Relaxed structures: Al0.875Ga0.125P0.8125Sb0.1875/AlAs0.0625P0.9375 on AlAs0.4375P0.5625(001)

Each layer is strained to the substrate's lattice, and an alloy is one quasirandom cell.

A superlattice of the two layers (Al44As2Ga4P41Sb5), relaxed in r2SCAN:
96
Lattice="7.8517 0 0 0 7.8517 0 0 0 33.0448" pbc="T T T"
Al 0.129 0.031 0.583
Al 3.783 7.848 0.642
Al 7.834 3.889 0.708
Ga 3.947 3.922 0.765
P 1.935 3.894 2.043
P 1.928 0.035 2.098
Sb 5.908 0.029 2.111
P 5.922 3.884 2.129
Al 1.834 5.856 3.349
Al 1.95 2.009 3.487
Ga 6.037 5.76 3.538
Al 5.892 2.091 3.671
P 0.053 2.011 4.937
P 3.866 2.038 4.928
P 0.078 5.833 4.928
Sb 3.882 5.854 4.92
Al 0.136 7.849 6.213
Al 3.769 0.158 6.329
Al 0.035 3.919 6.365
Al 3.91 3.808 6.489
P 1.925 0.018 7.775
Sb 5.906 0.008 7.76
P 1.941 3.906 7.77
P 5.921 3.9 7.772
Al 1.943 1.99 9.13
Al 1.962 5.857 9.106
Al 5.906 2.09 9.278
Al 5.887 5.745 9.253
P 0.051 2.012 10.53
P 3.876 2.006 10.532
P 0.05 5.836 10.53
P 3.874 5.834 10.53
Al 0.123 0.015 11.778
Al 3.785 7.844 11.81
Al 0.04 3.903 11.936
Ga 3.878 3.922 11.967
P 1.933 0.03 13.281
Sb 5.898 0.021 13.291
P 1.936 3.903 13.34
P 5.909 3.885 13.262
Al 1.829 5.902 14.599
Al 1.954 1.963 14.721
Ga 6.019 5.733 14.695
Al 5.887 2.112 14.82
P 0.016 1.997 16.123
P 3.905 2.009 16.128
P 0.025 5.857 16.125
Sb 3.908 5.868 16.132
Al 7.808 0.008 17.438
Al 0.032 3.92 17.521
Al 3.983 0.151 17.57
Al 3.899 3.798 17.658
As 1.935 0.024 18.886
P 5.929 0.031 18.9
P 5.923 3.903 18.899
P 1.93 3.9 18.956
Al 5.894 5.889 20.225
Al 1.931 1.987 20.326
Al 5.928 1.969 20.276
Al 1.963 5.863 20.275
P 3.94 1.966 21.601
P 3.94 5.887 21.591
P 7.843 5.888 21.602
P 7.843 1.966 21.667
Al 3.934 3.928 22.945
Al 3.931 7.85 22.941
Al 7.848 3.941 22.969
Al 7.851 7.838 22.965
P 1.97 3.931 24.296
P 5.885 3.931 24.295
P 1.97 7.847 24.294
P 5.885 7.847 24.294
Al 1.965 1.962 25.638
Al 5.889 1.965 25.624
Al 1.967 5.89 25.644
Al 5.887 5.887 25.63
P 3.937 1.965 26.973
P 7.843 1.964 26.974
P 3.937 5.886 26.974
P 7.843 5.887 26.975
Al 3.942 3.929 28.316
Al 7.836 3.926 28.322
Al 3.967 7.848 28.305
Al 7.813 7.85 28.314
P 1.968 3.93 29.626
P 5.883 3.93 29.688
As 1.971 7.845 29.701
P 5.883 7.845 29.696
Al 1.978 2.042 31.028
Al 5.874 1.965 31.03
Al 1.963 5.807 31.05
Al 5.885 5.885 31.053
P 0.01 1.998 32.328
P 3.915 1.993 32.395
P 0.009 5.852 32.392
P 3.912 5.851 32.402
